Relaxed structures from a DFT study of N on O's site in free-standing monolayer BiOCl

They can include metastable forms and reference structures, such as a clean host or a free molecule. Learned potentials proposed many of the starting structures, and made any amorphous part.

A slab (Bi50Cl50NO49, charge +1, net moment 2 μB), relaxed in HSE06:
150
Lattice="19.2772 0 0 0 19.2772 0 0 0 21" pbc="T T F"
Cl 15.535 0.122 7.821
Cl 15.495 3.765 7.836
Cl 3.875 3.87 7.83
Cl 3.853 11.563 7.849
Cl 15.416 11.575 7.849
Cl 3.856 15.408 7.844
Cl 3.874 19.228 7.805
Cl 0.042 0.026 7.866
Cl 11.577 0.007 7.854
Cl 0.011 3.837 7.907
Cl 7.717 3.844 7.852
Cl 11.564 3.837 7.853
Cl 3.855 7.714 7.859
Cl 7.716 7.71 7.856
Cl 11.569 7.704 7.857
Cl 15.414 7.706 7.86
Cl 19.258 7.705 7.867
Cl 7.718 11.572 7.852
Cl 11.579 11.58 7.852
Cl 19.268 11.564 7.852
Cl 7.72 15.417 7.854
Cl 11.595 15.442 7.859
Cl 19.262 15.418 7.856
Cl 15.447 15.453 7.854
Cl 7.724 19.265 7.852
Bi 2.031 1.84 9.12
Bi 5.821 1.935 9.235
Bi 9.621 1.927 9.25
Bi 17.164 1.932 9.181
Bi 5.767 5.779 9.242
Bi 9.618 5.784 9.248
Bi 1.935 9.613 9.23
Bi 5.781 9.624 9.235
Bi 9.631 9.636 9.241
Bi 13.484 9.641 9.233
Bi 17.339 9.63 9.231
Bi 1.941 13.465 9.222
Bi 5.798 13.472 9.23
Bi 9.639 13.491 9.241
Bi 13.486 13.484 9.229
Bi 17.345 13.485 9.218
Bi 1.962 17.315 9.219
Bi 5.801 17.331 9.235
Bi 9.635 17.349 9.246
Bi 17.359 17.338 9.244
Bi 13.406 1.941 9.25
Bi 1.904 5.738 9.256
Bi 13.462 5.809 9.263
Bi 17.347 5.791 9.274
Bi 13.474 17.339 9.26
O 13.492 0.007 10.504
O 17.383 0.035 10.497
O 3.867 1.909 10.471
O 7.706 1.92 10.504
O 11.549 1.925 10.513
O 15.4 1.935 10.482
N 0.179 2.106 10.506
O 5.783 3.846 10.491
O 1.926 3.852 10.501
O 9.629 3.855 10.507
O 13.473 3.855 10.503
O 17.318 3.882 10.549
O 3.852 5.778 10.501
O 7.705 5.782 10.506
O 11.558 5.787 10.508
O 15.398 5.791 10.513
O 19.26 5.794 10.531
O 1.919 7.71 10.51
O 5.782 7.709 10.5
O 9.633 7.712 10.502
O 13.476 7.712 10.499
O 17.338 7.715 10.514
O 3.854 9.632 10.495
O 7.712 9.64 10.5
O 11.563 9.644 10.502
O 15.409 9.639 10.497
O 19.27 9.633 10.496
O 1.927 11.557 10.492
O 5.784 11.561 10.497
O 9.643 11.57 10.499
O 13.493 11.572 10.491
O 17.341 11.563 10.491
O 3.859 13.486 10.492
O 7.716 13.49 10.496
O 11.577 13.504 10.498
O 15.42 13.504 10.497
O 19.275 13.477 10.486
O 1.928 15.401 10.497
O 5.785 15.404 10.499
O 9.644 15.42 10.507
O 13.511 15.437 10.498
O 17.357 15.42 10.491
O 0.007 17.326 10.515
O 3.864 17.326 10.487
O 7.712 17.336 10.502
O 11.578 17.345 10.501
O 15.447 17.374 10.497
O 1.955 19.244 10.454
O 5.788 19.265 10.487
O 9.636 19.267 10.507
Bi 3.812 3.832 11.744
Bi 19.275 11.547 11.749
Bi 0.016 15.334 11.748
Bi 3.883 15.385 11.738
Bi 15.414 15.4 11.737
Bi 3.869 19.271 11.727
Bi 15.418 0.008 11.752
Bi 7.687 3.863 11.77
Bi 11.542 3.869 11.777
Bi 15.393 3.884 11.78
Bi 0.008 7.745 11.766
Bi 3.85 7.695 11.76
Bi 7.698 7.709 11.764
Bi 11.548 7.724 11.769
Bi 15.41 7.726 11.766
Bi 3.857 11.544 11.751
Bi 7.71 11.557 11.758
Bi 11.566 11.564 11.757
Bi 15.422 11.561 11.752
Bi 7.717 15.409 11.765
Bi 11.559 15.412 11.769
Bi 0.012 19.091 11.81
Bi 7.706 19.266 11.769
Bi 11.561 19.271 11.78
Bi 19.193 3.954 11.884
Cl 1.905 1.941 13.096
Cl 5.781 1.908 13.134
Cl 9.637 1.915 13.146
Cl 13.487 1.913 13.141
Cl 17.365 1.972 13.135
Cl 5.79 5.782 13.141
Cl 9.636 5.781 13.15
Cl 1.919 9.644 13.149
Cl 5.783 9.644 13.144
Cl 9.643 9.649 13.147
Cl 13.487 9.651 13.145
Cl 17.337 9.652 13.148
Cl 1.909 13.496 13.146
Cl 5.775 13.499 13.142
Cl 9.651 13.508 13.146
Cl 13.515 13.523 13.139
Cl 17.356 13.505 13.144
Cl 5.778 17.343 13.14
Cl 9.648 17.343 13.148
Cl 13.522 17.373 13.142
Cl 1.948 5.805 13.172
Cl 13.473 5.786 13.154
Cl 17.292 5.807 13.195
Cl 1.835 17.425 13.165
Cl 17.468 17.463 13.172

A slab (Bi50Cl50NO49, charge +1), relaxed in HSE06:
150
Lattice="19.2772 0 0 0 19.2772 0 0 0 21" pbc="T T F"
Cl 0.07 19.211 7.709
Cl 3.903 19.249 7.739
Cl 7.721 0.029 7.822
Cl 11.569 0.012 7.823
Cl 7.677 3.876 7.847
Cl 11.565 3.89 7.838
Cl 19.149 3.878 7.76
Cl 0.059 7.645 7.846
Cl 3.679 7.555 7.805
Cl 7.651 7.659 7.845
Cl 11.548 7.718 7.832
Cl 3.858 11.53 7.826
Cl 7.688 11.507 7.834
Cl 11.546 11.542 7.827
Cl 0.021 11.561 7.831
Cl 15.433 11.558 7.831
Cl 0.031 15.382 7.807
Cl 3.904 15.372 7.81
Cl 7.73 15.405 7.821
Cl 11.555 15.415 7.821
Cl 15.417 15.415 7.827
Cl 15.372 19.265 7.826
Cl 3.817 3.88 7.863
Cl 15.398 3.967 7.862
Cl 15.446 7.716 7.86
Bi 2 1.67 8.992
Bi 5.812 1.902 9.209
Bi 9.672 1.914 9.2
Bi 13.545 1.922 9.205
Bi 17.49 2.077 9.207
Bi 5.77 5.74 9.239
Bi 9.643 5.79 9.205
Bi 13.501 5.806 9.213
Bi 1.918 5.967 9.162
Bi 9.647 9.643 9.211
Bi 1.917 9.727 9.229
Bi 5.798 9.651 9.245
Bi 13.481 9.663 9.216
Bi 17.314 9.691 9.242
Bi 1.942 13.494 9.222
Bi 5.797 13.483 9.218
Bi 9.652 13.495 9.214
Bi 13.509 13.522 9.212
Bi 17.356 13.537 9.214
Bi 1.944 17.246 9.199
Bi 5.82 17.306 9.21
Bi 9.678 17.338 9.198
Bi 13.543 17.376 9.188
Bi 17.405 17.417 9.223
Bi 17.34 5.809 9.287
N 0.151 1.913 10.334
O 5.796 0.002 10.449
O 3.832 1.937 10.44
O 0.044 17.322 10.433
O 2.026 19.199 10.399
O 9.651 0.005 10.463
O 13.516 0.009 10.458
O 17.42 0.05 10.451
O 7.724 1.933 10.47
O 11.585 1.935 10.465
O 15.409 1.969 10.502
O 5.79 3.836 10.53
O 9.652 3.856 10.472
O 13.495 3.881 10.485
O 3.739 5.685 10.496
O 7.704 5.763 10.481
O 11.557 5.796 10.48
O 15.413 5.811 10.518
O 1.911 7.739 10.458
O 5.724 7.657 10.489
O 9.621 7.708 10.484
O 13.487 7.739 10.488
O 17.352 7.756 10.523
O 3.846 9.63 10.49
O 7.685 9.601 10.481
O 11.557 9.641 10.471
O 0.005 9.679 10.488
O 15.417 9.669 10.48
O 5.797 11.54 10.479
O 9.63 11.546 10.475
O 1.938 11.584 10.493
O 13.486 11.577 10.476
O 17.347 11.589 10.486
O 0.007 13.509 10.474
O 3.887 13.477 10.476
O 7.729 13.474 10.486
O 11.564 13.495 10.471
O 15.424 13.507 10.468
O 1.962 15.398 10.482
O 5.831 15.401 10.466
O 9.648 15.421 10.46
O 13.501 15.432 10.463
O 17.359 15.441 10.468
O 3.908 17.296 10.458
O 7.732 17.353 10.47
O 11.575 17.359 10.462
O 15.453 17.373 10.455
O 0.969 3.09 10.577
O 17.354 3.9 10.581
O 19.268 5.811 10.63
Bi 11.61 0.002 11.718
Bi 15.498 0.038 11.699
Bi 7.798 3.842 11.74
Bi 15.338 3.847 11.75
Bi 11.572 3.859 11.729
Bi 3.846 7.711 11.733
Bi 7.725 7.707 11.725
Bi 11.563 7.715 11.738
Bi 7.729 11.572 11.748
Bi 11.572 11.579 11.733
Bi 15.411 11.612 11.742
Bi 7.74 15.408 11.737
Bi 11.597 15.44 11.721
Bi 0 15.483 11.735
Bi 15.446 15.466 11.729
Bi 3.87 19.238 11.699
Bi 7.757 19.248 11.705
Bi 0.1 0.146 11.759
Bi 4.034 3.772 11.824
Bi 15.384 7.755 11.754
Bi 19.251 7.834 11.772
Bi 3.868 11.571 11.759
Bi 19.262 11.638 11.758
Bi 3.887 15.414 11.75
Bi 19.063 4.16 12.084
Cl 9.638 1.939 13.123
Cl 13.494 1.941 13.134
Cl 9.616 5.774 13.135
Cl 13.465 5.809 13.14
Cl 1.947 9.645 13.134
Cl 5.743 9.577 13.125
Cl 9.601 9.606 13.121
Cl 13.477 9.658 13.131
Cl 17.355 9.688 13.145
Cl 1.956 13.478 13.124
Cl 5.818 13.464 13.129
Cl 9.63 13.475 13.12
Cl 13.482 13.498 13.116
Cl 17.35 13.504 13.121
Cl 2.016 17.288 13.101
Cl 5.812 17.34 13.111
Cl 17.34 17.308 13.104
Cl 9.638 17.369 13.108
Cl 13.497 17.355 13.098
Cl 1.925 1.763 13.201
Cl 17.377 1.86 13.168
Cl 5.703 2.011 13.16
Cl 5.653 5.645 13.153
Cl 1.865 5.713 13.166
Cl 17.267 5.937 13.291

A slab (Bi50Cl50NO49, net moment 1 μB), relaxed in HSE06:
150
Lattice="19.2772 0 0 0 19.2772 0 0 0 21" pbc="T T F"
Cl 3.87 3.862 7.842
Cl 15.407 3.857 7.843
Cl 3.868 7.715 7.835
Cl 7.718 7.711 7.842
Cl 11.56 7.711 7.842
Cl 15.406 7.716 7.835
Cl 19.275 7.723 7.836
Cl 0.001 11.566 7.838
Cl 3.857 11.565 7.838
Cl 7.715 11.565 7.839
Cl 11.561 11.566 7.839
Cl 15.42 11.567 7.839
Cl 0.001 15.41 7.838
Cl 3.87 15.415 7.838
Cl 7.717 15.422 7.844
Cl 11.56 15.422 7.845
Cl 15.409 15.415 7.839
Cl 3.87 19.271 7.845
Cl 15.41 19.273 7.846
Cl 7.712 0.007 7.854
Cl 11.564 0.007 7.854
Cl 7.713 3.848 7.852
Cl 11.564 3.847 7.852
Cl 19.275 3.871 7.867
Cl 0 19.267 7.878
Bi 9.639 1.927 9.25
Bi 1.951 5.795 9.219
Bi 5.793 5.787 9.244
Bi 9.64 5.784 9.249
Bi 13.488 5.787 9.245
Bi 17.331 5.796 9.22
Bi 1.93 9.646 9.233
Bi 5.791 9.641 9.237
Bi 9.64 9.64 9.239
Bi 13.488 9.642 9.237
Bi 17.348 9.645 9.233
Bi 1.929 13.493 9.235
Bi 5.788 13.494 9.238
Bi 9.638 13.494 9.24
Bi 13.488 13.495 9.239
Bi 17.347 13.494 9.236
Bi 1.945 17.343 9.229
Bi 5.788 17.347 9.247
Bi 13.488 17.346 9.249
Bi 17.333 17.344 9.23
Bi 1.965 1.931 9.286
Bi 5.793 1.927 9.254
Bi 13.486 1.927 9.255
Bi 17.311 1.932 9.288
Bi 9.638 17.348 9.251
O 5.785 0 10.507
O 9.638 0 10.509
N 0.001 1.922 10.498
O 3.855 1.93 10.523
O 7.712 1.928 10.51
O 11.565 1.927 10.51
O 15.422 1.927 10.524
O 1.97 3.903 10.494
O 5.787 3.858 10.506
O 9.639 3.855 10.508
O 13.491 3.856 10.506
O 17.305 3.901 10.495
O 3.874 5.802 10.496
O 7.714 5.785 10.507
O 11.566 5.784 10.507
O 15.403 5.802 10.497
O 19.275 5.786 10.47
O 1.929 7.715 10.49
O 5.793 7.72 10.499
O 9.64 7.711 10.501
O 13.485 7.721 10.498
O 17.346 7.716 10.49
O 0 9.642 10.491
O 3.859 9.639 10.492
O 7.715 9.64 10.498
O 11.563 9.642 10.498
O 15.418 9.642 10.492
O 1.929 11.565 10.492
O 5.786 11.565 10.497
O 9.638 11.567 10.498
O 13.492 11.568 10.497
O 17.349 11.566 10.493
O 0.001 13.491 10.493
O 3.858 13.49 10.493
O 7.714 13.491 10.499
O 11.562 13.492 10.499
O 15.42 13.492 10.493
O 1.931 15.417 10.495
O 5.792 15.413 10.5
O 9.637 15.422 10.502
O 13.484 15.413 10.501
O 17.349 15.417 10.496
O 0.001 17.347 10.477
O 3.874 17.331 10.502
O 7.711 17.349 10.509
O 11.564 17.348 10.509
O 15.404 17.33 10.503
O 1.972 19.234 10.501
O 17.307 19.232 10.502
O 13.492 19.275 10.509
Bi 0.001 3.905 11.701
Bi 0.002 7.727 11.744
Bi 3.862 7.721 11.75
Bi 15.419 7.721 11.75
Bi 0 15.414 11.749
Bi 0 19.247 11.717
Bi 7.713 -0.001 11.768
Bi 11.564 -0.001 11.769
Bi 3.865 3.875 11.77
Bi 7.715 3.856 11.767
Bi 11.565 3.856 11.767
Bi 15.415 3.876 11.772
Bi 7.715 7.715 11.759
Bi 11.566 7.716 11.759
Bi 0 11.57 11.754
Bi 3.859 11.568 11.751
Bi 7.714 11.567 11.756
Bi 11.564 11.567 11.757
Bi 15.419 11.568 11.751
Bi 3.859 15.416 11.756
Bi 7.711 15.418 11.761
Bi 11.564 15.418 11.761
Bi 15.418 15.416 11.757
Bi 3.861 19.259 11.774
Bi 15.416 19.258 11.776
Cl 1.942 1.926 13.123
Cl 17.333 1.925 13.124
Cl 1.917 9.636 13.148
Cl 17.358 9.638 13.148
Cl 1.921 13.488 13.149
Cl 17.358 13.488 13.15
Cl 5.797 1.93 13.163
Cl 9.638 1.929 13.165
Cl 13.479 1.928 13.163
Cl 1.918 5.786 13.151
Cl 5.786 5.795 13.162
Cl 9.639 5.785 13.161
Cl 13.489 5.795 13.161
Cl 17.353 5.787 13.151
Cl 5.779 9.641 13.154
Cl 9.638 9.642 13.157
Cl 13.497 9.644 13.154
Cl 5.782 13.484 13.155
Cl 9.638 13.488 13.158
Cl 13.495 13.485 13.156
Cl 1.942 17.327 13.157
Cl 5.791 17.335 13.163
Cl 9.638 17.348 13.163
Cl 13.486 17.334 13.164
Cl 17.336 17.326 13.158

A slab (Bi50Cl50NO49, net moment 1 μB), relaxed in HSE06:
150
Lattice="19.2772 0 0 0 19.2772 0 0 0 21" pbc="T T F"
Cl 0.057 19.184 7.664
Cl 3.857 19.24 7.704
Cl 7.726 0.017 7.795
Cl 11.57 0.016 7.815
Cl 7.704 3.869 7.819
Cl 11.567 3.888 7.839
Cl 19.164 3.883 7.795
Cl 7.705 7.723 7.825
Cl 11.568 7.713 7.838
Cl 0.009 11.535 7.845
Cl 3.841 11.53 7.83
Cl 7.72 11.547 7.817
Cl 15.434 11.548 7.835
Cl 11.576 11.558 7.823
Cl 0.013 15.363 7.796
Cl 3.884 15.357 7.788
Cl 7.729 15.404 7.799
Cl 11.568 15.423 7.809
Cl 15.414 15.411 7.817
Cl 15.361 19.255 7.816
Cl 3.824 3.937 7.853
Cl 15.376 3.97 7.867
Cl 0.003 7.659 7.926
Cl 3.784 7.667 7.87
Cl 15.447 7.704 7.879
Bi 1.931 1.64 8.974
Bi 5.787 1.934 9.187
Bi 9.643 1.933 9.207
Bi 13.513 1.926 9.225
Bi 17.419 2.047 9.224
Bi 5.792 5.813 9.219
Bi 9.646 5.789 9.23
Bi 13.502 5.798 9.242
Bi 9.648 9.648 9.227
Bi 5.807 9.655 9.238
Bi 13.487 9.657 9.242
Bi 1.936 13.453 9.219
Bi 5.799 13.484 9.215
Bi 9.654 13.498 9.214
Bi 13.503 13.512 9.219
Bi 17.352 13.506 9.222
Bi 1.94 17.229 9.185
Bi 5.811 17.313 9.196
Bi 9.656 17.354 9.201
Bi 13.517 17.368 9.193
Bi 17.373 17.386 9.216
Bi 17.351 5.812 9.321
Bi 1.935 9.626 9.256
Bi 17.337 9.653 9.264
Bi 1.951 5.782 9.354
N 0.074 1.827 10.31
O 17.38 0.016 10.447
O 3.816 1.903 10.396
O 7.694 1.939 10.449
O 0.025 17.32 10.426
O 3.895 17.29 10.434
O 2.003 19.186 10.382
O 5.785 19.273 10.418
O 9.634 0.011 10.459
O 13.501 0.005 10.468
O 11.568 1.934 10.473
O 15.397 1.958 10.518
O 5.749 3.848 10.465
O 9.628 3.856 10.48
O 13.48 3.871 10.505
O 7.702 5.783 10.49
O 11.548 5.79 10.501
O 15.405 5.798 10.55
O 3.926 5.873 10.505
O 1.915 7.709 10.547
O 9.635 7.716 10.489
O 13.484 7.732 10.513
O 5.814 7.751 10.502
O 3.86 9.634 10.502
O 11.565 9.647 10.494
O 0.004 9.656 10.525
O 7.729 9.652 10.487
O 15.412 9.658 10.507
O 1.934 11.567 10.502
O 5.798 11.558 10.489
O 9.654 11.574 10.48
O 13.49 11.578 10.488
O 17.348 11.577 10.501
O 0.001 13.496 10.478
O 3.876 13.474 10.469
O 7.73 13.484 10.473
O 11.573 13.506 10.476
O 15.423 13.5 10.477
O 1.947 15.389 10.472
O 5.821 15.401 10.453
O 9.647 15.427 10.459
O 13.496 15.432 10.466
O 17.35 15.43 10.466
O 7.716 17.348 10.454
O 11.564 17.364 10.462
O 15.434 17.361 10.458
O 0.876 2.996 10.589
O 17.345 3.874 10.618
O 17.342 7.743 10.561
O 19.236 5.798 10.68
Bi 3.829 3.819 11.647
Bi 7.706 0.001 11.702
Bi 11.572 0.002 11.72
Bi 15.46 0.012 11.706
Bi 0.061 0.079 11.733
Bi 7.686 3.856 11.733
Bi 11.525 3.858 11.745
Bi 7.732 11.576 11.745
Bi 11.571 11.584 11.745
Bi 3.877 15.425 11.734
Bi 7.731 15.42 11.724
Bi 11.583 15.439 11.722
Bi 15.434 15.449 11.731
Bi 19.274 15.46 11.724
Bi 3.864 19.266 11.68
Bi 15.319 3.841 11.775
Bi 3.911 7.745 11.773
Bi 7.726 7.718 11.752
Bi 11.558 7.719 11.755
Bi 15.386 7.748 11.782
Bi 0.003 7.821 11.816
Bi -0.001 11.617 11.763
Bi 3.867 11.587 11.751
Bi 15.418 11.598 11.752
Bi 19.041 4.123 12.108
Cl 5.748 1.923 13.084
Cl 9.61 1.929 13.121
Cl 5.768 5.757 13.128
Cl 9.618 5.766 13.148
Cl 1.947 13.488 13.135
Cl 5.807 13.488 13.135
Cl 9.647 13.507 13.135
Cl 13.489 13.514 13.137
Cl 17.349 13.512 13.138
Cl 2.009 17.273 13.103
Cl 5.802 17.339 13.103
Cl 17.326 17.301 13.119
Cl 9.63 17.368 13.114
Cl 13.494 17.358 13.115
Cl 1.949 1.768 13.174
Cl 13.478 1.925 13.157
Cl 17.381 1.859 13.183
Cl 1.901 5.74 13.201
Cl 13.449 5.795 13.171
Cl 5.803 9.641 13.162
Cl 9.64 9.648 13.151
Cl 1.929 9.671 13.179
Cl 13.477 9.662 13.164
Cl 17.338 9.692 13.182
Cl 17.239 5.901 13.336

A slab (Bi50Cl50NO49, charge -1), relaxed in HSE06:
150
Lattice="19.2772 0 0 0 19.2772 0 0 0 21" pbc="T T F"
Cl 0 0.002 7.812
Cl 0 3.863 7.812
Cl 3.921 3.917 7.825
Cl 7.719 3.86 7.834
Cl 11.559 3.86 7.834
Cl 15.356 3.917 7.825
Cl 0 7.73 7.827
Cl 3.872 7.728 7.833
Cl 7.72 7.721 7.827
Cl 11.557 7.721 7.827
Cl 15.405 7.728 7.833
Cl 0 11.566 7.837
Cl 3.849 11.566 7.832
Cl 7.716 11.567 7.828
Cl 11.562 11.567 7.828
Cl 15.428 11.566 7.832
Cl 0 15.406 7.824
Cl 3.871 15.406 7.831
Cl 7.719 15.412 7.826
Cl 11.558 15.412 7.827
Cl 15.406 15.406 7.831
Cl 3.921 19.222 7.824
Cl 15.356 19.222 7.824
Cl 7.717 19.274 7.834
Cl 11.56 19.274 7.834
Bi 5.752 1.925 9.244
Bi 9.639 1.929 9.239
Bi 13.525 1.925 9.244
Bi 5.779 5.782 9.234
Bi 9.639 5.784 9.243
Bi 13.499 5.783 9.234
Bi 5.783 9.636 9.249
Bi 9.639 9.639 9.242
Bi 13.495 9.636 9.249
Bi 5.785 13.493 9.248
Bi 9.639 13.49 9.242
Bi 13.493 13.493 9.248
Bi 1.932 17.34 9.249
Bi 5.781 17.346 9.232
Bi 9.639 17.349 9.243
Bi 13.496 17.346 9.232
Bi 17.345 17.34 9.249
Bi 1.851 1.922 9.257
Bi 17.427 1.922 9.257
Bi 1.932 5.782 9.251
Bi 17.346 5.783 9.251
Bi 1.925 9.636 9.251
Bi 17.353 9.636 9.251
Bi 1.927 13.491 9.25
Bi 17.351 13.491 9.25
O 9.639 0.003 10.497
N 0 1.926 10.5
O 3.863 1.928 10.524
O 7.706 1.927 10.495
O 11.572 1.927 10.495
O 15.415 1.928 10.524
O 1.962 3.89 10.501
O 5.783 3.862 10.497
O 9.639 3.851 10.496
O 13.494 3.862 10.497
O 17.315 3.89 10.501
O 0 5.788 10.478
O 3.874 5.801 10.501
O 7.719 5.783 10.503
O 11.558 5.783 10.502
O 15.403 5.801 10.501
O 1.935 7.71 10.505
O 5.796 7.724 10.5
O 9.639 7.714 10.496
O 13.481 7.723 10.501
O 17.342 7.71 10.505
O 0 9.633 10.506
O 3.856 9.646 10.499
O 7.716 9.644 10.501
O 11.561 9.644 10.501
O 15.422 9.646 10.499
O 1.923 11.566 10.504
O 5.787 11.566 10.506
O 9.639 11.566 10.5
O 13.49 11.566 10.506
O 17.355 11.566 10.503
O 0 13.499 10.505
O 3.855 13.485 10.499
O 7.716 13.488 10.5
O 11.561 13.488 10.5
O 15.422 13.485 10.499
O 1.936 15.422 10.503
O 5.796 15.408 10.499
O 9.639 15.418 10.496
O 13.481 15.408 10.499
O 17.341 15.422 10.504
O 0 17.341 10.476
O 3.874 17.331 10.499
O 7.719 17.349 10.501
O 11.559 17.349 10.501
O 15.403 17.331 10.499
O 1.962 19.242 10.499
O 17.315 19.242 10.499
O 5.783 19.27 10.495
O 13.494 19.27 10.495
Bi 7.711 0.003 11.749
Bi 11.567 0.003 11.749
Bi 0 0.073 11.743
Bi 0 3.777 11.742
Bi 7.71 3.853 11.75
Bi 11.568 3.853 11.75
Bi 3.858 19.268 11.75
Bi 15.419 19.268 11.75
Bi 3.859 3.855 11.75
Bi 15.419 3.855 11.75
Bi 0 7.679 11.758
Bi 3.855 7.705 11.767
Bi 7.71 7.709 11.753
Bi 11.568 7.709 11.753
Bi 15.423 7.705 11.768
Bi 0 11.565 11.761
Bi 3.858 11.564 11.758
Bi 7.714 11.565 11.759
Bi 11.563 11.565 11.759
Bi 15.419 11.564 11.758
Bi 0 15.449 11.756
Bi 3.858 15.422 11.766
Bi 7.711 15.422 11.753
Bi 11.566 15.422 11.753
Bi 15.419 15.422 11.766
Cl 1.933 1.927 13.188
Cl 5.801 1.93 13.175
Cl 9.639 1.927 13.163
Cl 13.476 1.93 13.175
Cl 17.344 1.927 13.188
Cl 5.801 5.8 13.168
Cl 9.639 5.778 13.169
Cl 13.476 5.8 13.168
Cl 1.985 5.851 13.177
Cl 17.292 5.851 13.177
Cl 1.931 9.645 13.166
Cl 5.792 9.648 13.174
Cl 9.639 9.644 13.172
Cl 13.485 9.648 13.174
Cl 17.346 9.645 13.166
Cl 1.932 13.489 13.166
Cl 5.791 13.485 13.174
Cl 9.639 13.491 13.172
Cl 13.486 13.485 13.175
Cl 17.346 13.489 13.166
Cl 1.987 17.287 13.175
Cl 5.801 17.335 13.168
Cl 13.476 17.334 13.168
Cl 17.291 17.287 13.175
Cl 9.639 17.353 13.168

A slab (Bi50Cl50NO49, charge +2, net moment 1 μB), relaxed in rev-vdW-DF2:
150
Lattice="19.3842 0 0 0 19.3842 0 0 0 21" pbc="T T F"
Cl 4.021 19.194 7.592
Cl 0.032 0.019 7.695
Cl 7.789 0.012 7.777
Cl 11.674 0.025 7.806
Cl 15.599 0.119 7.844
Cl 7.727 3.903 7.807
Cl 11.663 3.895 7.831
Cl 3.816 3.957 7.805
Cl 19.356 3.982 7.789
Cl 3.703 7.625 7.838
Cl 7.697 7.707 7.837
Cl 11.64 7.741 7.838
Cl 3.872 11.58 7.818
Cl 7.746 11.576 7.826
Cl 11.634 11.612 7.827
Cl 15.511 11.618 7.835
Cl 19.381 11.607 7.831
Cl 3.918 15.423 7.764
Cl 7.788 15.477 7.794
Cl 11.661 15.521 7.815
Cl 15.531 15.54 7.817
Cl 19.366 15.466 7.778
Cl 15.603 3.897 7.901
Cl 0.026 7.689 7.884
Cl 15.552 7.723 7.895
Bi 2.1 1.624 8.673
Bi 5.868 1.934 9.124
Bi 1.968 17.303 9.099
Bi 5.853 17.402 9.132
Bi 9.722 1.928 9.162
Bi 13.579 1.945 9.196
Bi 5.779 5.783 9.199
Bi 9.689 5.819 9.184
Bi 13.577 5.842 9.233
Bi 1.867 5.949 9.196
Bi 1.932 9.746 9.224
Bi 5.813 9.688 9.222
Bi 9.692 9.688 9.195
Bi 13.557 9.707 9.204
Bi 17.414 9.716 9.245
Bi 1.953 13.534 9.182
Bi 5.834 13.543 9.18
Bi 9.7 13.565 9.188
Bi 13.573 13.581 9.19
Bi 17.445 13.58 9.183
Bi 9.719 17.439 9.164
Bi 13.588 17.465 9.184
Bi 17.466 17.467 9.176
Bi 17.457 2.055 9.258
Bi 17.473 5.814 9.352
N 0.503 2.154 10.209
O 1.991 19.312 10.234
O 3.793 1.967 10.297
O 5.812 0.013 10.38
O 9.703 0.002 10.449
O 7.757 1.939 10.426
O 1.955 15.477 10.445
O 5.847 15.48 10.449
O 0.04 17.431 10.42
O 3.901 17.393 10.383
O 7.769 17.446 10.443
O 13.6 0.02 10.478
O 17.549 0.083 10.451
O 11.638 1.942 10.469
O 15.527 1.984 10.504
O 5.812 3.836 10.48
O 9.698 3.873 10.463
O 13.568 3.882 10.514
O 3.748 5.704 10.504
O 7.736 5.792 10.47
O 11.625 5.818 10.49
O 5.752 7.696 10.492
O 9.674 7.742 10.489
O 1.907 7.788 10.508
O 13.562 7.763 10.507
O 3.868 9.682 10.505
O 7.73 9.655 10.485
O 11.624 9.689 10.486
O 15.493 9.715 10.51
O 19.381 9.73 10.52
O 1.944 11.643 10.504
O 5.825 11.607 10.48
O 9.688 11.613 10.477
O 13.562 11.643 10.482
O 17.434 11.65 10.502
O 0 13.571 10.466
O 3.899 13.553 10.463
O 7.773 13.553 10.476
O 11.638 13.581 10.476
O 15.506 13.592 10.482
O 9.705 15.513 10.459
O 13.593 15.539 10.467
O 17.457 15.526 10.454
O 11.652 17.46 10.454
O 15.561 17.492 10.462
O 15.506 5.816 10.577
O 17.448 7.791 10.578
O 1.003 3.284 10.684
O 17.491 3.891 10.706
O -0.002 5.84 10.726
Bi 3.85 0.003 11.61
Bi 7.797 3.861 11.742
Bi 0.01 15.517 11.736
Bi 3.919 15.499 11.724
Bi 7.773 15.5 11.748
Bi 11.642 15.519 11.749
Bi 15.521 15.524 11.745
Bi 0.104 19.366 11.696
Bi 7.762 19.36 11.699
Bi 11.644 0.003 11.751
Bi 15.548 0.014 11.751
Bi 3.985 3.769 11.78
Bi 11.608 3.88 11.768
Bi 15.407 3.877 11.833
Bi 3.862 7.739 11.779
Bi 7.751 7.736 11.753
Bi 11.612 7.757 11.779
Bi 15.464 7.805 11.815
Bi 19.375 7.893 11.847
Bi 3.89 11.634 11.785
Bi 7.764 11.628 11.769
Bi 11.63 11.637 11.764
Bi 15.494 11.667 11.782
Bi 19.37 11.692 11.792
Bi 19.113 4.213 12.318
Cl 9.67 1.928 13.118
Cl 5.719 1.964 13.091
Cl 5.693 5.656 13.132
Cl 9.655 5.793 13.142
Cl 5.785 9.639 13.138
Cl 9.659 9.666 13.134
Cl 1.952 13.59 13.127
Cl 5.832 13.569 13.127
Cl 9.693 13.576 13.125
Cl 13.573 13.61 13.13
Cl 17.454 13.615 13.139
Cl 1.944 17.499 13.055
Cl 5.798 17.474 13.064
Cl 9.687 17.469 13.106
Cl 13.614 17.486 13.114
Cl 17.567 17.537 13.091
Cl 1.998 1.828 13.156
Cl 13.576 1.921 13.156
Cl 17.545 1.891 13.166
Cl 1.929 5.76 13.226
Cl 13.523 5.82 13.179
Cl 1.968 9.714 13.173
Cl 13.542 9.716 13.159
Cl 17.429 9.763 13.189
Cl 17.308 5.994 13.408
